Relaxed structures from a DFT study of TaBr adsorbed on Al-terminated Al3Ta(110)

They can include metastable forms and reference structures, such as a clean host or a free molecule. Learned potentials proposed many of the starting structures, and made any amorphous part.

A slab (Al66BrTa19), relaxed in rev-vdW-DF2 with the first 48 atoms held:
86
Lattice="10.8783 0 0 -2.7196 12.8247 0 0 0 25" pbc="T T F"
Al 1.36 2.138 6
Al 4.079 2.138 6
Al 6.799 2.138 6
Al 9.518 2.138 6
Al -1.36 6.412 6
Al 1.36 6.412 6
Al 4.079 6.412 6
Al 6.799 6.412 6
Al -1.36 10.687 6
Al 1.36 10.687 6
Al 4.079 10.687 6
Al 6.799 10.687 6
Al 0 0 7.36
Ta 2.72 0 7.36
Al 5.439 0 7.36
Ta 8.159 0 7.36
Ta 0 4.275 7.36
Al 2.72 4.275 7.36
Ta 5.439 4.275 7.36
Al 8.159 4.275 7.36
Al 0 8.55 7.36
Ta 2.72 8.55 7.36
Al 5.439 8.55 7.36
Ta 8.159 8.55 7.36
Al 1.36 2.138 8.72
Al 4.079 2.138 8.72
Al 6.799 2.138 8.72
Al 9.518 2.138 8.72
Al -1.36 6.412 8.72
Al 1.36 6.412 8.72
Al 4.079 6.412 8.72
Al 6.799 6.412 8.72
Al -1.36 10.687 8.72
Al 1.36 10.687 8.72
Al 4.079 10.687 8.72
Al 6.799 10.687 8.72
Ta 0 0 10.079
Al 2.72 0 10.079
Ta 5.439 0 10.079
Al 8.159 0 10.079
Al 0 4.275 10.079
Ta 2.72 4.275 10.079
Al 5.439 4.275 10.079
Ta 8.159 4.275 10.079
Ta 0 8.55 10.079
Al 2.72 8.55 10.079
Ta 5.439 8.55 10.079
Al 8.159 8.55 10.079
Al 1.36 2.137 11.41
Al 4.084 2.141 11.415
Al 6.799 2.137 11.418
Al 9.514 2.134 11.416
Al -1.358 6.417 11.407
Al 1.359 6.417 11.407
Al 4.071 6.399 11.448
Al -1.359 10.682 11.407
Al 1.358 10.682 11.407
Al 6.808 10.7 11.448
Al 6.808 6.398 11.451
Al 4.07 10.701 11.451
Al 5.439 8.55 12.708
Ta 2.718 0.006 12.793
Ta 8.159 0.007 12.797
Ta 0.001 4.269 12.793
Ta 5.439 4.268 12.797
Ta 2.708 8.549 12.782
Ta 8.171 8.551 12.782
Al 2.728 4.299 13.022
Al 8.151 4.3 13.02
Al 0 8.55 13.024
Al 2.727 12.8 13.02
Al 8.15 12.801 13.022
Al 1.36 2.137 14.044
Al 4.081 2.14 14.049
Al 9.517 2.135 14.049
Al -1.349 6.419 14.039
Al 1.347 6.417 14.039
Al -1.347 10.682 14.039
Al 1.349 10.681 14.039
Al 6.799 2.138 14.054
Al 4.103 6.471 14.171
Al 6.777 6.471 14.175
Al 4.101 10.629 14.174
Al 6.775 10.629 14.171
Ta 5.439 8.55 15.34
Br 5.433 8.55 17.769

A slab (Al66BrTa19), relaxed in rev-vdW-DF2 with the first 48 atoms held:
86
Lattice="10.8783 0 0 -2.7196 12.8247 0 0 0 25" pbc="T T F"
Al 1.36 2.138 6
Al 4.079 2.138 6
Al 6.799 2.138 6
Al 9.518 2.138 6
Al -1.36 6.412 6
Al 1.36 6.412 6
Al 4.079 6.412 6
Al 6.799 6.412 6
Al -1.36 10.687 6
Al 1.36 10.687 6
Al 4.079 10.687 6
Al 6.799 10.687 6
Al 0 0 7.36
Ta 2.72 0 7.36
Al 5.439 0 7.36
Ta 8.159 0 7.36
Ta 0 4.275 7.36
Al 2.72 4.275 7.36
Ta 5.439 4.275 7.36
Al 8.159 4.275 7.36
Al 0 8.55 7.36
Ta 2.72 8.55 7.36
Al 5.439 8.55 7.36
Ta 8.159 8.55 7.36
Al 1.36 2.138 8.72
Al 4.079 2.138 8.72
Al 6.799 2.138 8.72
Al 9.518 2.138 8.72
Al -1.36 6.412 8.72
Al 1.36 6.412 8.72
Al 4.079 6.412 8.72
Al 6.799 6.412 8.72
Al -1.36 10.687 8.72
Al 1.36 10.687 8.72
Al 4.079 10.687 8.72
Al 6.799 10.687 8.72
Ta 0 0 10.079
Al 2.72 0 10.079
Ta 5.439 0 10.079
Al 8.159 0 10.079
Al 0 4.275 10.079
Ta 2.72 4.275 10.079
Al 5.439 4.275 10.079
Ta 8.159 4.275 10.079
Ta 0 8.55 10.079
Al 2.72 8.55 10.079
Ta 5.439 8.55 10.079
Al 8.159 8.55 10.079
Al 1.366 2.143 11.411
Al 4.084 2.131 11.412
Al 9.523 2.145 11.421
Al 1.347 6.411 11.414
Al 4.068 6.418 11.412
Al 6.791 6.411 11.414
Al 9.51 6.41 11.414
Al -1.355 10.682 11.413
Al 1.364 10.694 11.41
Al 6.804 10.678 11.422
Al 6.797 2.142 11.465
Al 4.077 10.684 11.465
Ta 8.206 0 12.676
Ta 2.725 0 12.787
Ta -0.022 4.264 12.797
Ta 5.408 4.276 12.788
Ta 2.687 8.558 12.785
Ta 8.137 8.551 12.8
Al -2.698 12.821 12.941
Al 2.691 4.285 12.999
Al 8.134 4.27 12.989
Al -0.027 8.541 12.999
Al 5.414 8.555 12.989
Al 5.48 0.003 13.082
Al 1.332 2.133 14.058
Al 9.453 2.121 14.101
Al 4.027 2.156 14.056
Al 1.337 6.415 14.053
Al 4.049 6.415 14.055
Al 6.769 6.411 14.059
Al 9.496 6.409 14.059
Al -1.39 10.688 14.06
Al 1.308 10.671 14.055
Al 6.734 10.701 14.103
Al 6.721 2.269 14.29
Al 4.005 10.561 14.286
Ta 7.84 0.003 15.248
Br 9.629 0 16.989

A slab (Al66BrTa19), relaxed in rev-vdW-DF2 with the first 48 atoms held:
86
Lattice="10.8783 0 0 -2.7196 12.8247 0 0 0 25" pbc="T T F"
Al 1.36 2.138 6
Al 4.079 2.138 6
Al 6.799 2.138 6
Al 9.518 2.138 6
Al -1.36 6.412 6
Al 1.36 6.412 6
Al 4.079 6.412 6
Al 6.799 6.412 6
Al -1.36 10.687 6
Al 1.36 10.687 6
Al 4.079 10.687 6
Al 6.799 10.687 6
Al 0 0 7.36
Ta 2.72 0 7.36
Al 5.439 0 7.36
Ta 8.159 0 7.36
Ta 0 4.275 7.36
Al 2.72 4.275 7.36
Ta 5.439 4.275 7.36
Al 8.159 4.275 7.36
Al 0 8.55 7.36
Ta 2.72 8.55 7.36
Al 5.439 8.55 7.36
Ta 8.159 8.55 7.36
Al 1.36 2.138 8.72
Al 4.079 2.138 8.72
Al 6.799 2.138 8.72
Al 9.518 2.138 8.72
Al -1.36 6.412 8.72
Al 1.36 6.412 8.72
Al 4.079 6.412 8.72
Al 6.799 6.412 8.72
Al -1.36 10.687 8.72
Al 1.36 10.687 8.72
Al 4.079 10.687 8.72
Al 6.799 10.687 8.72
Ta 0 0 10.079
Al 2.72 0 10.079
Ta 5.439 0 10.079
Al 8.159 0 10.079
Al 0 4.275 10.079
Ta 2.72 4.275 10.079
Al 5.439 4.275 10.079
Ta 8.159 4.275 10.079
Ta 0 8.55 10.079
Al 2.72 8.55 10.079
Ta 5.439 8.55 10.079
Al 8.159 8.55 10.079
Al 1.364 2.144 11.411
Al 6.804 2.129 11.422
Al 9.524 2.132 11.413
Al -1.354 6.417 11.411
Al 1.365 6.406 11.412
Al 6.804 6.419 11.421
Al -1.373 10.686 11.414
Al 1.348 10.693 11.412
Al 4.071 10.686 11.414
Al 6.79 10.685 11.414
Al 4.077 2.134 11.464
Al 4.077 6.417 11.464
Ta 5.485 4.275 12.676
Ta 2.687 0.008 12.785
Ta 8.138 0.002 12.8
Ta 0.005 4.275 12.787
Ta 8.137 8.539 12.798
Ta 2.689 8.551 12.788
Al 8.18 4.271 12.94
Al 5.415 0.004 12.989
Al 5.415 8.546 12.989
Al -0.028 8.559 12.999
Al 8.133 12.816 12.999
Al 2.76 4.278 13.082
Al 1.308 2.121 14.055
Al 9.489 2.139 14.06
Al 6.734 2.15 14.104
Al 1.307 6.431 14.057
Al 6.734 6.397 14.101
Al 9.492 6.408 14.057
Al -1.382 10.691 14.053
Al 1.329 10.69 14.056
Al 4.05 10.685 14.059
Al 6.777 10.684 14.059
Al 4.007 2.013 14.282
Al 4.003 6.543 14.286
Ta 5.126 4.278 15.246
Br 6.922 4.278 16.981

A slab (Al66BrTa19), relaxed in rev-vdW-DF2 with the first 48 atoms held:
86
Lattice="10.8783 0 0 -2.7196 12.8247 0 0 0 25" pbc="T T F"
Al 1.36 2.138 6
Al 4.079 2.138 6
Al 6.799 2.138 6
Al 9.518 2.138 6
Al -1.36 6.412 6
Al 1.36 6.412 6
Al 4.079 6.412 6
Al 6.799 6.412 6
Al -1.36 10.687 6
Al 1.36 10.687 6
Al 4.079 10.687 6
Al 6.799 10.687 6
Al 0 0 7.36
Ta 2.72 0 7.36
Al 5.439 0 7.36
Ta 8.159 0 7.36
Ta 0 4.275 7.36
Al 2.72 4.275 7.36
Ta 5.439 4.275 7.36
Al 8.159 4.275 7.36
Al 0 8.55 7.36
Ta 2.72 8.55 7.36
Al 5.439 8.55 7.36
Ta 8.159 8.55 7.36
Al 1.36 2.138 8.72
Al 4.079 2.138 8.72
Al 6.799 2.138 8.72
Al 9.518 2.138 8.72
Al -1.36 6.412 8.72
Al 1.36 6.412 8.72
Al 4.079 6.412 8.72
Al 6.799 6.412 8.72
Al -1.36 10.687 8.72
Al 1.36 10.687 8.72
Al 4.079 10.687 8.72
Al 6.799 10.687 8.72
Ta 0 0 10.079
Al 2.72 0 10.079
Ta 5.439 0 10.079
Al 8.159 0 10.079
Al 0 4.275 10.079
Ta 2.72 4.275 10.079
Al 5.439 4.275 10.079
Ta 8.159 4.275 10.079
Ta 0 8.55 10.079
Al 2.72 8.55 10.079
Ta 5.439 8.55 10.079
Al 8.159 8.55 10.079
Al 1.354 2.132 11.411
Al 4.075 2.13 11.421
Al 9.514 2.144 11.412
Al 1.354 6.417 11.413
Al 4.074 6.421 11.421
Al 9.514 6.406 11.41
Al -1.347 10.689 11.414
Al 1.369 10.69 11.414
Al 4.087 10.688 11.414
Al 6.811 10.681 11.412
Al 6.801 2.133 11.465
Al 6.801 6.416 11.466
Ta 5.392 4.275 12.676
Ta 2.741 0.011 12.798
Ta 8.19 -0.001 12.788
Ta -0.005 4.275 12.787
Ta 2.741 8.548 12.8
Ta 8.191 8.541 12.785
Al 2.698 4.278 12.94
Al 5.464 0.005 12.99
Al 5.464 8.544 12.99
Al 0.027 8.559 12.999
Al -2.691 12.815 12.999
Al 8.118 4.272 13.084
Al 1.387 2.142 14.057
Al 9.572 2.118 14.056
Al 4.145 2.153 14.1
Al -1.307 6.429 14.055
Al 1.39 6.411 14.06
Al 4.144 6.399 14.103
Al -1.337 10.684 14.053
Al 1.382 10.691 14.059
Al 4.109 10.689 14.059
Al 6.83 10.684 14.055
Al 6.877 2.007 14.291
Al 6.873 6.537 14.287
Ta 5.754 4.271 15.248
Br 3.965 4.271 16.989

A slab (Al66BrTa19), relaxed in rev-vdW-DF2 with the first 48 atoms held:
86
Lattice="10.8783 0 0 -2.7196 12.8247 0 0 0 25" pbc="T T F"
Al 1.36 2.138 6
Al 4.079 2.138 6
Al 6.799 2.138 6
Al 9.518 2.138 6
Al -1.36 6.412 6
Al 1.36 6.412 6
Al 4.079 6.412 6
Al 6.799 6.412 6
Al -1.36 10.687 6
Al 1.36 10.687 6
Al 4.079 10.687 6
Al 6.799 10.687 6
Al 0 0 7.36
Ta 2.72 0 7.36
Al 5.439 0 7.36
Ta 8.159 0 7.36
Ta 0 4.275 7.36
Al 2.72 4.275 7.36
Ta 5.439 4.275 7.36
Al 8.159 4.275 7.36
Al 0 8.55 7.36
Ta 2.72 8.55 7.36
Al 5.439 8.55 7.36
Ta 8.159 8.55 7.36
Al 1.36 2.138 8.72
Al 4.079 2.138 8.72
Al 6.799 2.138 8.72
Al 9.518 2.138 8.72
Al -1.36 6.412 8.72
Al 1.36 6.412 8.72
Al 4.079 6.412 8.72
Al 6.799 6.412 8.72
Al -1.36 10.687 8.72
Al 1.36 10.687 8.72
Al 4.079 10.687 8.72
Al 6.799 10.687 8.72
Ta 0 0 10.079
Al 2.72 0 10.079
Ta 5.439 0 10.079
Al 8.159 0 10.079
Al 0 4.275 10.079
Ta 2.72 4.275 10.079
Al 5.439 4.275 10.079
Ta 8.159 4.275 10.079
Ta 0 8.55 10.079
Al 2.72 8.55 10.079
Ta 5.439 8.55 10.079
Al 8.159 8.55 10.079
Al 4.074 2.144 11.412
Al 6.793 2.132 11.411
Al 9.514 2.13 11.422
Al 4.075 6.406 11.41
Al 6.793 6.417 11.413
Al 9.513 6.422 11.421
Al -1.352 10.688 11.414
Al 1.371 10.682 11.412
Al 4.092 10.688 11.414
Al 6.808 10.69 11.414
Al 1.361 2.133 11.465
Al 1.362 6.416 11.465
Ta -0.047 4.276 12.676
Ta 2.75 -0.001 12.788
Ta 8.18 0.011 12.798
Ta 5.434 4.275 12.787
Ta 2.752 8.541 12.785
Ta 8.18 8.548 12.801
Al 8.138 4.278 12.941
Al 0.024 0.006 12.99
Al 0.025 8.545 12.99
Al 5.465 8.559 12.999
Al 2.747 12.815 12.998
Al 2.679 4.271 13.082
Al 4.132 2.118 14.056
Al 6.827 2.142 14.058
Al 9.584 2.154 14.102
Al -1.295 6.399 14.103
Al 4.131 6.429 14.055
Al 6.828 6.411 14.06
Al -1.33 10.689 14.058
Al 1.39 10.684 14.055
Al 4.102 10.684 14.053
Al 6.821 10.691 14.059
Al 1.438 2.006 14.292
Al 1.433 6.536 14.285
Ta 0.314 4.272 15.248
Br 9.399 4.302 16.985
